Relaxed point defects in RuAsTe (P21/c)

Each is one defect in a periodic cell, named by the atoms that it adds and removes. Nearby atoms may have rearranged, and its site needn't be the most stable one. Unless it was free, the lattice is the bulk crystal's, which may come from another functional.

One interstitial Ru atom (As24Ru25Te24, charge -3, atomic moments summing to 0.9 μB), loosely relaxed in r2SCAN+rVV10:
73
Lattice="1.2732 0 11.7728 8.9206 -6.3089 -5.9021 8.9206 6.3089 -5.9021" pbc="T T T"
As 16.497 -0.895 -10.776
Te 14.83 0.795 -9.585
Ru 14.498 -0.052 -7.098
As 16.69 0.916 -6.893
Te 13.476 2.372 -6.71
Te 10.775 -2.362 -5.141
Te 10.795 3.954 -5.09
As 7.536 -0.905 -4.907
As 13.961 -0.928 -4.931
Ru 9.743 0.055 -4.732
Ru 16.165 0.056 -4.698
Ru 6.822 -3.086 -4.164
Ru 13.187 -3.125 -4.227
Ru 6.805 3.208 -4.161
Ru 13.233 3.225 -4.224
As 9.03 -4.05 -3.966
As 8.999 2.245 -3.994
Te 12.187 0.779 -3.922
Te 5.795 0.793 -3.744
Te 9.448 -0.805 -2.235
Te 15.872 -0.764 -2.171
Te 9.495 5.525 -2.177
As 12.663 -2.281 -2.048
As 6.288 -2.239 -1.959
As 6.266 4.067 -1.955
Ru 8.498 -3.209 -1.753
Ru 8.456 3.111 -1.79
Ru 11.858 -0.131 -1.565
Ru 5.512 -0.051 -1.243
Ru 18.266 -0.022 -1.195
Te 10.877 2.363 -1.238
As 7.73 0.919 -1.02
As 14.05 0.853 -0.956
Te 10.891 -3.974 -0.838
Te 4.512 2.368 -0.826
Ru 11.402 1.083 0.736
Te 8.254 3.961 0.749
Te 14.656 -2.374 0.76
Te 8.282 -2.334 0.781
As 11.704 -1.163 0.752
As 5.021 -0.901 0.966
Ru 0.877 0.069 1.219
Ru 7.203 0.076 1.186
Ru 13.856 0.001 1.338
Ru 10.672 -3.125 1.685
As 6.501 -4.058 1.939
As 12.873 -4.087 1.929
As 6.477 2.268 1.905
Ru 10.468 3.382 1.871
As 12.895 2.228 2.035
Te 3.262 0.791 2.134
Te 9.632 -5.506 2.154
Te 9.471 0.944 2.251
Te 6.947 -0.794 3.712
Te 13.354 -0.783 3.764
As 3.784 -2.206 3.873
As 10.115 -2.208 3.874
As 10.109 4.128 4.007
Ru 5.939 -3.224 4.15
Ru 12.314 -3.214 4.128
Ru 5.965 3.089 4.128
Ru 12.347 3.126 4.216
Ru 2.991 -0.058 4.655
Ru 9.324 -0.043 4.682
As 5.201 0.908 4.876
As 11.547 0.924 4.859
Te 8.338 -3.921 5.081
Te 8.34 2.39 5.117
Te 5.683 -2.388 6.662
As 2.466 -0.946 6.872
Ru 4.688 0.043 7.08
Te 4.395 -0.794 9.608
As 2.643 0.913 10.775

One interstitial As atom (As25Ru24Te24, charge +1), relaxed in r2SCAN+rVV10:
73
Lattice="1.2732 0 11.7728 8.9206 -6.3089 -5.9021 8.9206 6.3089 -5.9021" pbc="T T T"
As 16.463 -0.91 -10.801
Te 14.714 0.789 -9.667
Ru 14.504 -0.098 -7.153
As 16.68 0.902 -6.908
Te 13.429 2.39 -6.716
As 12.011 -0.036 -6.049
Te 10.758 -2.413 -5.113
Te 10.784 3.966 -5.106
As 14.066 -1.02 -4.861
As 7.525 -0.916 -4.9
Ru 9.706 0.078 -4.656
Ru 16.164 0.055 -4.698
Ru 6.793 -3.104 -4.161
Ru 13.177 -3.119 -4.157
Ru 6.793 3.202 -4.174
Ru 13.177 3.226 -4.156
As 9 -4.087 -3.94
As 9.003 2.263 -3.939
Te 5.791 0.784 -3.739
Te 12.173 0.893 -3.54
Te 15.864 -0.79 -2.179
Te 9.499 5.509 -2.165
Te 9.496 -0.801 -2.143
As 6.288 -2.24 -1.959
As 6.294 4.03 -1.962
As 12.634 -2.258 -1.944
As 12.657 4.068 -1.946
Ru 8.494 -3.217 -1.742
Ru 8.5 3.09 -1.739
Ru 5.524 -0.057 -1.216
Ru 11.877 -0.062 -1.167
Ru 18.248 -0.054 -1.235
As 7.743 0.896 -1.008
As 14.116 0.917 -1.043
Te 10.883 -3.954 -0.802
Te 4.515 2.33 -0.778
Te 10.884 2.373 -0.767
Te 14.602 -2.389 0.712
Te 8.229 -2.373 0.773
Te 8.239 3.93 0.776
As 5.006 -0.904 0.987
As 11.36 -0.92 1.002
Ru 13.595 0.066 1.125
Ru 0.839 0.039 1.218
Ru 7.223 0.045 1.198
Ru 10.618 -3.119 1.722
Ru 10.615 3.216 1.73
As 6.476 -4.053 1.931
As 12.824 -4.103 1.89
As 6.474 2.227 1.936
As 12.831 2.244 1.92
Te 9.609 0.782 2.139
Te 9.621 -5.522 2.151
Te 3.243 0.773 2.161
Te 13.437 -1.055 3.421
Te 6.943 -0.798 3.71
As 10.105 -2.267 3.928
As 10.065 4.087 3.916
Ru 12.308 -3.289 4.108
Ru 5.951 -3.204 4.136
Ru 5.933 3.084 4.13
Ru 12.283 3.151 4.122
Ru 2.969 -0.063 4.677
Ru 9.322 -0.065 4.659
As 5.188 0.89 4.87
As 11.326 1.146 4.904
Te 8.337 -3.94 5.094
Te 8.301 2.367 5.081
Te 5.675 -2.379 6.664
As 2.451 -0.909 6.885
Ru 4.675 0.039 7.078
Te 4.402 -0.778 9.6
As 2.627 0.874 10.786

One interstitial As atom (As25Ru24Te24, charge +3), relaxed in r2SCAN+rVV10:
73
Lattice="1.2732 0 11.7728 8.9206 -6.3089 -5.9021 8.9206 6.3089 -5.9021" pbc="T T T"
As 16.465 -0.888 -10.796
Te 14.711 0.801 -9.629
Ru 14.429 -0.033 -7.11
As 16.646 0.911 -6.902
Te 13.424 2.383 -6.694
Te 10.777 -2.364 -5.146
Te 10.779 3.964 -5.114
As 7.526 -0.905 -4.872
As 13.919 -0.89 -4.9
Ru 9.774 0.08 -4.711
Ru 16.137 0.072 -4.697
Ru 13.161 -3.083 -4.174
Ru 13.186 3.241 -4.183
Ru 6.785 -3.096 -4.149
Ru 6.793 3.236 -4.147
As 8.996 -4.067 -3.975
As 9.011 2.28 -3.974
Te 5.769 0.803 -3.758
Te 12.17 0.812 -3.758
Te 9.511 -0.963 -2.381
Te 15.86 -0.776 -2.177
Te 9.489 5.56 -2.176
As 6.246 -2.255 -1.954
As 12.646 -2.254 -1.961
As 6.248 4.11 -1.964
Ru 8.478 -3.23 -1.756
Ru 8.471 3.136 -1.749
Ru 11.897 -0.052 -1.239
Ru 5.468 -0.045 -1.228
Ru 18.253 -0.038 -1.232
As 14.126 0.927 -1.015
As 7.413 1.159 -1.037
Te 11.01 2.559 -0.865
Te 10.877 -3.94 -0.784
Te 4.468 2.401 -0.792
As 9.607 0.398 -0.179
Te 8.229 -2.375 0.773
Te 14.602 -2.354 0.771
Te 8.233 3.975 0.788
As 4.991 -0.882 0.985
As 11.489 -0.994 1.087
Ru 0.844 0.067 1.206
Ru 7.214 0.1 1.198
Ru 13.585 0.078 1.194
Ru 10.617 -3.093 1.74
Ru 10.625 3.253 1.727
As 6.454 -4.061 1.945
As 12.838 -4.057 1.93
As 12.845 2.28 1.933
As 6.451 2.278 1.955
Te 3.233 0.815 2.147
Te 9.605 -5.507 2.159
Te 9.606 0.92 2.403
Te 6.964 -0.774 3.743
Te 13.318 -0.772 3.728
As 3.825 -2.115 3.876
As 10.098 4.093 3.948
As 10.08 -2.254 3.967
Ru 5.963 -3.187 4.135
Ru 12.3 -3.201 4.13
Ru 12.308 3.121 4.135
Ru 5.941 3.118 4.158
Ru 9.338 -0.057 4.74
Ru 2.977 -0.02 4.668
As 5.195 0.931 4.886
As 11.57 0.929 4.876
Te 8.331 -3.938 5.106
Te 8.327 2.398 5.126
Te 5.674 -2.352 6.664
As 2.445 -0.856 6.893
Ru 4.662 0.069 7.084
Te 4.366 -0.778 9.596
As 2.629 0.918 10.77

One interstitial As atom (As25Ru24Te24, charge +5), relaxed in r2SCAN+rVV10:
73
Lattice="1.2732 0 11.7728 8.9206 -6.3089 -5.9021 8.9206 6.3089 -5.9021" pbc="T T T"
As 16.484 -0.905 -10.821
Te 14.733 0.801 -9.679
Ru 14.426 -0.03 -7.103
As 16.71 0.924 -6.953
Te 13.43 2.57 -6.962
Te 10.766 3.958 -5.153
Te 10.779 -2.362 -5.128
As 14.27 -1.452 -5.137
As 7.526 -0.89 -4.937
As 13.911 0.936 -4.917
Ru 9.734 0.064 -4.71
Ru 16.144 0.079 -4.702
Ru 13.174 -3.178 -4.185
Ru 6.812 -3.084 -4.172
Ru 6.784 3.229 -4.191
Ru 13.207 3.191 -4.225
As 9.032 -4.056 -3.979
As 8.971 2.273 -3.99
Te 5.784 0.81 -3.779
Te 11.821 0.917 -3.539
Te 9.491 -0.787 -2.179
Te 15.873 -0.778 -2.161
Te 9.503 5.522 -2.194
As 12.656 -2.255 -1.963
As 6.396 -2.117 -2.041
As 6.261 4.028 -2.004
As 12.675 4.073 -1.956
Ru 8.512 -3.204 -1.759
Ru 8.483 3.12 -1.755
Ru 5.535 -0.041 -1.251
Ru 11.891 -0.058 -1.201
Ru 18.259 -0.039 -1.246
As 7.746 0.929 -1.029
As 14.123 0.914 -1.022
Te 10.915 -3.947 -0.811
Te 4.473 2.309 -0.85
Te 10.881 2.395 -0.771
Te 14.589 -2.361 0.741
Te 8.343 -2.278 0.707
Te 8.274 3.913 0.771
As 5.03 -0.891 0.959
As 11.397 -0.896 1.011
Ru 0.856 0.058 1.193
Ru 7.248 0.052 1.18
Ru 13.611 0.065 1.182
Ru 10.633 -3.089 1.712
Ru 10.635 3.23 1.718
As 12.846 -4.055 1.908
As 12.839 2.253 1.895
As 6.74 -3.855 2.032
As 6.497 2.178 1.982
Te 9.661 -5.511 2.15
Te 3.237 0.746 2.141
Te 9.638 0.804 2.149
Te 6.957 -0.768 3.719
Te 13.302 -0.775 3.692
As 10.104 -2.232 3.919
As 10.085 4.083 3.924
Ru 5.96 -3.191 4.146
Ru 12.319 -3.201 4.122
Ru 5.947 3.096 4.123
Ru 12.291 3.118 4.109
Ru 9.345 -0.043 4.648
Ru 2.978 -0.057 4.65
As 11.548 0.92 4.846
As 5.194 0.913 4.868
Te 8.36 -3.93 5.1
Te 8.334 2.374 5.067
Te 5.684 -2.351 6.666
As 2.474 -0.906 6.864
Ru 4.676 0.065 7.066
Te 4.374 -0.753 9.578
As 2.632 0.926 10.763

One interstitial As atom (As25Ru24Te24, charge -1), loosely relaxed in r2SCAN+rVV10:
73
Lattice="1.2732 0 11.7728 8.9206 -6.3089 -5.9021 8.9206 6.3089 -5.9021" pbc="T T T"
As 16.467 -0.913 -10.794
Te 14.72 0.785 -9.641
Ru 14.532 -0.079 -7.111
As 16.695 0.906 -6.898
Te 13.43 2.368 -6.694
As 11.948 0.02 -6.01
Te 10.759 -2.38 -5.12
Te 10.787 3.95 -5.103
As 7.491 -0.919 -4.931
As 14.075 -0.968 -4.81
Ru 16.225 0.06 -4.692
Ru 9.61 0.037 -4.62
Ru 6.784 -3.11 -4.164
Ru 13.187 -3.116 -4.157
Ru 6.789 3.206 -4.17
Ru 13.213 3.234 -4.148
As 9.005 -4.079 -3.95
As 8.995 2.236 -3.922
Te 5.775 0.785 -3.747
Te 12.262 0.887 -3.561
Te 9.503 -0.792 -2.152
Te 15.879 -0.799 -2.174
Te 9.498 5.508 -2.168
As 12.633 -2.251 -1.956
As 6.279 -2.244 -1.962
As 6.285 4.044 -1.955
As 12.659 4.067 -1.946
Ru 8.494 -3.213 -1.746
Ru 8.491 3.093 -1.74
Ru 5.523 -0.052 -1.231
Ru 11.894 -0.058 -1.177
Ru 18.256 -0.064 -1.225
As 7.741 0.899 -1.017
As 14.128 0.913 -1.044
Te 10.882 -3.949 -0.805
Te 4.508 2.344 -0.782
Te 10.889 2.367 -0.778
Te 14.603 -2.387 0.72
Te 8.239 -2.362 0.767
Te 8.247 3.937 0.772
As 5.007 -0.898 0.975
As 11.375 -0.913 0.993
Ru 13.613 0.066 1.112
Ru 0.844 0.036 1.222
Ru 7.216 0.052 1.185
Ru 10.624 -3.112 1.716
Ru 10.618 3.211 1.725
As 6.503 -4.053 1.93
As 12.825 -4.103 1.897
As 6.474 2.233 1.928
As 12.83 2.226 1.926
Te 9.606 0.785 2.12
Te 9.645 -5.517 2.166
Te 3.244 0.779 2.155
Te 13.441 -1.06 3.423
Te 6.919 -0.806 3.692
As 10.102 -2.255 3.92
As 10.065 4.073 3.919
Ru 12.284 -3.291 4.107
Ru 5.955 -3.204 4.136
Ru 5.929 3.077 4.13
Ru 12.269 3.134 4.123
Ru 9.27 -0.071 4.606
Ru 2.964 -0.064 4.675
As 5.181 0.889 4.868
As 11.299 1.103 4.906
Te 8.341 -3.945 5.091
Te 8.294 2.36 5.081
Te 5.668 -2.388 6.663
As 2.45 -0.91 6.885
Ru 4.668 0.036 7.077
Te 4.396 -0.796 9.604
As 2.633 0.87 10.791

One interstitial As atom (As25Ru24Te24, charge +2, atomic moments summing to 0.8 μB), relaxed in r2SCAN+rVV10:
73
Lattice="1.2732 0 11.7728 8.9206 -6.3089 -5.9021 8.9206 6.3089 -5.9021" pbc="T T T"
As 16.466 -0.878 -10.796
Te 14.715 0.813 -9.627
Ru 14.429 -0.025 -7.111
As 16.648 0.911 -6.902
Te 13.43 2.393 -6.689
Te 10.778 -2.358 -5.158
Te 10.775 3.97 -5.114
As 7.526 -0.894 -4.878
As 13.916 -0.882 -4.903
Ru 9.771 0.09 -4.738
Ru 16.135 0.077 -4.695
Ru 6.786 -3.089 -4.153
Ru 13.159 -3.078 -4.177
Ru 13.171 3.236 -4.173
Ru 6.794 3.244 -4.149
As 8.997 -4.065 -3.984
As 9.011 2.281 -3.968
Te 12.163 0.814 -3.769
Te 5.777 0.813 -3.748
Te 9.544 -0.983 -2.429
Te 15.867 -0.767 -2.173
Te 9.495 5.561 -2.178
As 6.26 -2.241 -1.953
As 12.656 -2.247 -1.966
As 6.247 4.117 -1.964
Ru 8.48 -3.237 -1.769
Ru 8.466 3.159 -1.754
Ru 11.93 -0.061 -1.253
Ru 5.486 -0.032 -1.22
Ru 18.259 -0.031 -1.231
As 14.126 0.935 -1.018
As 7.47 1.164 -1.007
Te 10.879 -3.942 -0.79
Te 4.476 2.407 -0.795
Te 10.922 2.467 -0.83
As 9.549 0.129 -0.131
Te 8.226 -2.369 0.773
Te 14.609 -2.35 0.773
Te 8.232 3.986 0.788
As 4.98 -0.883 0.993
As 11.52 -1.003 1.062
Ru 0.845 0.074 1.204
Ru 7.173 0.115 1.22
Ru 13.603 0.084 1.194
Ru 10.628 -3.091 1.738
Ru 10.625 3.26 1.74
As 12.844 -4.055 1.931
As 12.845 2.286 1.93
As 6.443 -4.059 1.951
As 6.447 2.29 1.959
Te 9.611 -5.503 2.156
Te 3.235 0.815 2.151
Te 9.606 0.943 2.385
Te 6.95 -0.764 3.749
Te 13.319 -0.761 3.723
As 3.767 -2.176 3.915
As 10.082 -2.236 3.955
As 10.104 4.102 3.952
Ru 5.952 -3.182 4.141
Ru 12.302 -3.194 4.126
Ru 12.316 3.132 4.135
Ru 5.944 3.125 4.158
Ru 2.974 -0.024 4.673
Ru 9.331 -0.039 4.733
As 5.192 0.932 4.887
As 11.567 0.943 4.861
Te 8.331 -3.927 5.099
Te 8.33 2.405 5.128
Te 5.674 -2.346 6.665
As 2.449 -0.864 6.885
Ru 4.667 0.074 7.088
Te 4.38 -0.769 9.601
As 2.635 0.924 10.769

One interstitial As atom (As25Ru24Te24, charge +4, atomic moments summing to 0.9 μB), relaxed in r2SCAN+rVV10:
73
Lattice="1.2732 0 11.7728 8.9206 -6.3089 -5.9021 8.9206 6.3089 -5.9021" pbc="T T T"
As 16.466 -0.881 -10.796
Te 14.709 0.808 -9.632
Ru 14.425 -0.022 -7.111
As 16.644 0.91 -6.909
Te 13.426 2.39 -6.692
Te 10.784 -2.365 -5.15
Te 10.781 3.973 -5.114
As 7.524 -0.897 -4.883
As 13.917 -0.885 -4.899
Ru 9.771 0.09 -4.715
Ru 16.134 0.078 -4.697
Ru 6.788 -3.09 -4.152
Ru 13.17 -3.083 -4.174
Ru 6.791 3.246 -4.152
Ru 13.184 3.243 -4.176
As 8.999 -4.067 -3.981
As 9.011 2.295 -3.982
Te 5.772 0.812 -3.765
Te 12.16 0.818 -3.746
Te 9.519 -0.984 -2.415
Te 15.857 -0.771 -2.175
Te 9.495 5.572 -2.18
As 6.253 -2.255 -1.955
As 12.642 -2.256 -1.959
As 6.241 4.126 -1.971
Ru 8.487 -3.233 -1.757
Ru 8.467 3.163 -1.759
Ru 11.845 -0.062 -1.216
Ru 5.494 -0.038 -1.225
Ru 18.253 -0.031 -1.228
As 7.424 1.198 -1.081
As 14.106 0.924 -1.011
Te 10.882 -3.947 -0.782
Te 4.475 2.409 -0.792
Te 10.933 2.52 -0.825
As 9.53 0.249 -0.162
Te 8.236 -2.413 0.776
Te 14.598 -2.35 0.768
Te 8.234 3.985 0.787
As 5.012 -0.882 0.984
As 11.49 -1 1.126
Ru 0.849 0.07 1.205
Ru 7.289 0.099 1.174
Ru 13.577 0.082 1.192
Ru 10.618 -3.1 1.745
Ru 10.625 3.264 1.736
As 12.842 -4.059 1.931
As 12.852 2.294 1.934
As 6.433 -4.078 1.959
As 6.47 2.285 1.951
Te 3.247 0.812 2.149
Te 9.607 -5.512 2.163
Te 9.657 0.938 2.398
Te 6.965 -0.775 3.729
Te 13.318 -0.77 3.73
As 3.806 -2.141 3.884
As 10.08 -2.257 3.97
As 10.099 4.102 3.955
Ru 5.946 -3.193 4.137
Ru 12.303 -3.201 4.131
Ru 12.311 3.128 4.138
Ru 5.94 3.121 4.154
Ru 9.335 -0.051 4.726
Ru 2.979 -0.037 4.672
As 5.195 0.929 4.883
As 11.575 0.935 4.878
Te 8.326 -3.936 5.103
Te 8.324 2.404 5.124
Te 5.677 -2.348 6.663
As 2.45 -0.856 6.9
Ru 4.668 0.068 7.086
Te 4.376 -0.772 9.6
As 2.631 0.922 10.77

One interstitial Te atom (As24Ru24Te25, charge +2), loosely relaxed in r2SCAN+rVV10:
73
Lattice="1.2732 0 11.7728 8.9206 -6.3089 -5.9021 8.9206 6.3089 -5.9021" pbc="T T T"
As 16.462 -0.911 -10.801
Te 14.714 0.792 -9.674
Ru 14.538 -0.098 -7.165
As 16.703 0.905 -6.902
Te 13.488 2.463 -6.742
Te 12.006 -0.033 -6.101
Te 10.712 -2.481 -5.081
Te 10.794 3.972 -5.104
As 7.504 -0.918 -4.91
As 14.139 -1.061 -4.833
Ru 9.679 0.083 -4.655
Ru 16.183 0.06 -4.694
Ru 6.791 -3.105 -4.166
Ru 13.178 -3.126 -4.157
Ru 6.794 3.202 -4.179
Ru 13.187 3.239 -4.16
As 8.973 -4.122 -3.925
As 9.004 2.274 -3.933
Te 5.789 0.791 -3.744
Te 12.183 0.929 -3.489
Te 15.869 -0.786 -2.176
Te 9.507 5.505 -2.163
Te 9.499 -0.798 -2.143
As 6.322 -2.202 -1.98
As 6.305 4.024 -1.965
As 12.631 -2.26 -1.943
As 12.661 4.073 -1.945
Ru 8.502 -3.215 -1.743
Ru 8.506 3.092 -1.735
Ru 11.873 -0.063 -1.159
Ru 18.249 -0.053 -1.233
Ru 5.532 -0.046 -1.223
As 14.121 0.922 -1.052
As 7.751 0.901 -1.009
Te 10.887 -3.955 -0.802
Te 4.515 2.325 -0.775
Te 10.887 2.378 -0.76
Te 14.611 -2.402 0.685
Te 8.236 -2.368 0.77
Te 8.253 3.932 0.776
As 5.009 -0.893 0.981
As 11.354 -0.922 1.002
Ru 13.598 0.069 1.107
Ru 0.839 0.03 1.221
Ru 7.225 0.048 1.193
Ru 10.619 -3.123 1.722
Ru 10.62 3.218 1.731
As 12.817 -4.118 1.882
As 6.489 -4.044 1.93
As 6.479 2.224 1.929
As 12.833 2.243 1.918
Te 9.607 0.781 2.129
Te 9.631 -5.523 2.155
Te 3.244 0.767 2.162
Te 13.483 -1.146 3.31
Te 6.93 -0.802 3.697
As 10.103 -2.27 3.925
As 10.062 4.102 3.905
Ru 12.304 -3.308 4.107
Ru 5.952 -3.202 4.132
Ru 5.93 3.083 4.117
Ru 12.283 3.167 4.121
Ru 9.296 -0.069 4.649
Ru 2.972 -0.063 4.676
As 5.189 0.888 4.861
As 11.188 1.245 4.902
Te 8.337 -3.939 5.089
Te 8.285 2.378 5.077
Te 5.674 -2.381 6.66
As 2.455 -0.908 6.884
Ru 4.68 0.037 7.072
Te 4.409 -0.769 9.594
As 2.627 0.864 10.788

One interstitial Te atom (As24Ru24Te25, charge +4), loosely relaxed in r2SCAN+rVV10:
73
Lattice="1.2732 0 11.7728 8.9206 -6.3089 -5.9021 8.9206 6.3089 -5.9021" pbc="T T T"
As 16.444 -0.906 -10.806
Te 14.705 0.79 -9.658
Ru 14.428 -0.058 -7.127
As 16.44 1.111 -6.991
Te 13.412 2.38 -6.703
Te 10.781 3.922 -5.173
Te 10.771 -2.346 -5.135
As 7.553 -0.897 -4.89
As 13.884 -0.907 -4.916
Ru 9.77 0.058 -4.697
Ru 16.098 0.089 -4.682
Ru 13.134 -3.098 -4.165
Ru 6.794 3.208 -4.161
Ru 13.159 3.212 -4.189
Ru 6.806 -3.085 -4.15
As 9.025 -4.027 -3.995
As 8.995 2.225 -3.983
Te 12.159 0.801 -3.756
Te 5.822 0.802 -3.717
Te 9.529 5.309 -2.535
Te 9.5 -0.773 -2.188
Te 15.851 -0.792 -2.17
As 6.256 -2.218 -1.96
As 12.676 -2.201 -1.993
As 6.258 4.044 -1.956
As 12.654 4.037 -1.988
Ru 8.48 -3.178 -1.766
Ru 8.476 3.056 -1.752
Ru 11.891 -0.05 -1.235
Ru 18.246 -0.065 -1.211
Ru 5.515 -0.044 -1.21
As 7.733 0.868 -1.012
As 14.11 0.906 -1.026
Te 10.885 -3.862 -0.808
Te 10.865 2.337 -0.808
Te 4.507 2.373 -0.792
Te 9.572 6.046 0.077
Te 14.6 -2.364 0.762
Te 8.226 -2.328 0.759
Te 8.081 3.739 0.867
As 4.984 -0.909 0.988
As 11.382 -0.881 0.973
Ru 0.844 0.087 1.122
Ru 7.201 0.033 1.209
Ru 13.599 0.047 1.183
Ru 10.626 -3.036 1.729
Ru 10.642 3.159 1.735
As 6.451 -4.019 1.936
As 12.857 -4.03 1.926
As 6.353 2.133 1.998
As 12.868 2.198 1.95
Te 3.22 0.799 2.126
Te 9.609 0.756 2.155
Te 9.535 -5.24 2.422
Te 6.949 -0.8 3.729
Te 13.307 -0.785 3.699
As 10.092 4.046 3.946
As 10.11 -2.21 3.957
Ru 12.316 -3.191 4.119
Ru 12.31 3.086 4.119
Ru 5.941 -3.207 4.15
Ru 5.919 3.091 4.156
Ru 2.989 -0.09 4.668
Ru 9.333 -0.044 4.675
As 5.211 0.909 4.895
As 11.555 0.904 4.866
Te 8.324 -3.916 5.135
Te 8.325 2.368 5.088
Te 5.73 -2.395 6.668
As 2.875 -1.245 6.926
Ru 4.728 0.067 7.102
Te 4.411 -0.782 9.636
As 2.657 0.926 10.736

One interstitial Te atom (As24Ru24Te25, charge +3, atomic moments summing to 0.9 μB), relaxed in r2SCAN+rVV10:
73
Lattice="1.2732 0 11.7728 8.9206 -6.3089 -5.9021 8.9206 6.3089 -5.9021" pbc="T T T"
As 16.465 -0.916 -10.801
Te 14.72 0.785 -9.668
Ru 14.504 -0.1 -7.156
As 16.695 0.902 -6.912
Te 13.521 2.506 -6.762
Te 12.024 0.09 -6.077
Te 10.746 -2.477 -5.1
Te 10.795 3.969 -5.107
As 7.517 -0.921 -4.912
As 14.122 -1.077 -4.819
Ru 9.717 0.079 -4.673
Ru 16.164 0.055 -4.702
Ru 6.802 -3.105 -4.173
Ru 13.177 -3.133 -4.155
Ru 6.795 3.196 -4.176
Ru 13.185 3.241 -4.167
As 8.973 -4.121 -3.93
As 9.007 2.266 -3.931
Te 5.79 0.786 -3.748
Te 12.178 0.945 -3.457
Te 15.868 -0.791 -2.175
Te 9.503 5.501 -2.165
Te 9.507 -0.802 -2.145
As 6.347 -2.18 -1.997
As 6.298 4.015 -1.959
As 12.63 -2.275 -1.936
As 12.661 4.071 -1.946
Ru 8.513 -3.218 -1.754
Ru 8.503 3.089 -1.735
Ru 11.881 -0.077 -1.155
Ru 18.25 -0.056 -1.237
Ru 5.534 -0.046 -1.226
As 7.752 0.899 -1.011
As 14.124 0.912 -1.037
Te 10.886 -3.965 -0.798
Te 4.517 2.319 -0.774
Te 10.884 2.375 -0.76
Te 14.611 -2.401 0.696
Te 8.234 -2.376 0.766
Te 8.247 3.925 0.777
As 5.008 -0.887 0.985
As 11.352 -0.927 1.005
Ru 13.598 0.064 1.132
Ru 0.842 0.034 1.217
Ru 7.226 0.04 1.19
Ru 10.618 -3.125 1.723
Ru 10.62 3.217 1.726
As 12.818 -4.117 1.884
As 6.485 -4.047 1.928
As 6.479 2.216 1.932
As 12.835 2.25 1.913
Te 9.605 0.779 2.124
Te 9.625 -5.528 2.15
Te 3.241 0.766 2.162
Te 13.46 -1.135 3.355
Te 6.925 -0.805 3.696
As 10.092 -2.281 3.922
As 10.059 4.105 3.895
Ru 12.307 -3.302 4.112
Ru 5.949 -3.209 4.133
Ru 5.93 3.079 4.121
Ru 12.281 3.163 4.117
Ru 9.296 -0.074 4.65
Ru 2.97 -0.066 4.673
As 5.187 0.886 4.863
As 11.145 1.267 4.881
Te 8.334 -3.948 5.086
Te 8.281 2.381 5.08
Te 5.678 -2.379 6.659
As 2.454 -0.91 6.88
Ru 4.678 0.036 7.072
Te 4.408 -0.769 9.592
As 2.628 0.864 10.781

One interstitial Te atom (As24Ru24Te25, charge +1, atomic moments summing to 0.8 μB), relaxed in r2SCAN+rVV10:
73
Lattice="1.2732 0 11.7728 8.9206 -6.3089 -5.9021 8.9206 6.3089 -5.9021" pbc="T T T"
As 16.46 -0.91 -10.798
Te 14.718 0.794 -9.657
Ru 14.561 -0.075 -7.131
As 16.717 0.912 -6.889
Te 13.492 2.451 -6.727
Te 11.951 -0.035 -6.199
Te 10.711 -2.466 -5.082
Te 10.794 3.968 -5.098
As 7.495 -0.916 -4.904
As 14.104 -1.006 -4.808
Ru 16.201 0.063 -4.685
Ru 9.656 0.075 -4.627
Ru 6.787 -3.106 -4.159
Ru 13.177 -3.12 -4.16
Ru 6.793 3.207 -4.174
Ru 13.195 3.232 -4.158
As 8.978 -4.115 -3.924
As 9.001 2.267 -3.921
Te 5.78 0.793 -3.744
Te 12.214 0.889 -3.534
Te 15.868 -0.788 -2.176
Te 9.507 5.507 -2.16
Te 9.503 -0.791 -2.134
As 6.317 -2.202 -1.972
As 6.309 4.035 -1.952
As 12.63 -2.257 -1.947
As 12.659 4.068 -1.947
Ru 8.503 -3.208 -1.739
Ru 8.508 3.095 -1.732
Ru 11.881 -0.058 -1.169
Ru 18.247 -0.057 -1.23
Ru 5.531 -0.043 -1.222
As 14.121 0.927 -1.055
As 7.749 0.905 -1.011
Te 10.887 -3.951 -0.802
Te 4.514 2.33 -0.769
Te 10.893 2.371 -0.769
Te 14.616 -2.405 0.669
Te 8.24 -2.365 0.775
Te 8.251 3.937 0.778
As 5.008 -0.895 0.982
As 11.366 -0.913 1.003
Ru 13.603 0.074 1.1
Ru 0.837 0.029 1.227
Ru 7.222 0.05 1.187
Ru 10.622 -3.116 1.721
Ru 10.62 3.215 1.726
As 12.81 -4.125 1.882
As 6.496 -4.046 1.934
As 6.478 2.23 1.921
As 12.83 2.228 1.932
Te 9.604 0.782 2.131
Te 9.636 -5.519 2.16
Te 3.244 0.772 2.159
Te 13.585 -1.238 3.262
Te 6.924 -0.803 3.691
As 10.111 -2.255 3.927
As 10.059 4.1 3.903
Ru 12.283 -3.321 4.109
Ru 5.954 -3.199 4.133
Ru 5.926 3.077 4.108
Ru 12.274 3.177 4.122
Ru 9.274 -0.065 4.65
Ru 2.97 -0.063 4.674
As 5.186 0.886 4.856
As 11.171 1.245 4.914
Te 8.341 -3.935 5.091
Te 8.277 2.378 5.076
Te 5.669 -2.386 6.664
As 2.453 -0.91 6.883
Ru 4.675 0.034 7.069
Te 4.409 -0.774 9.596
As 2.624 0.858 10.793
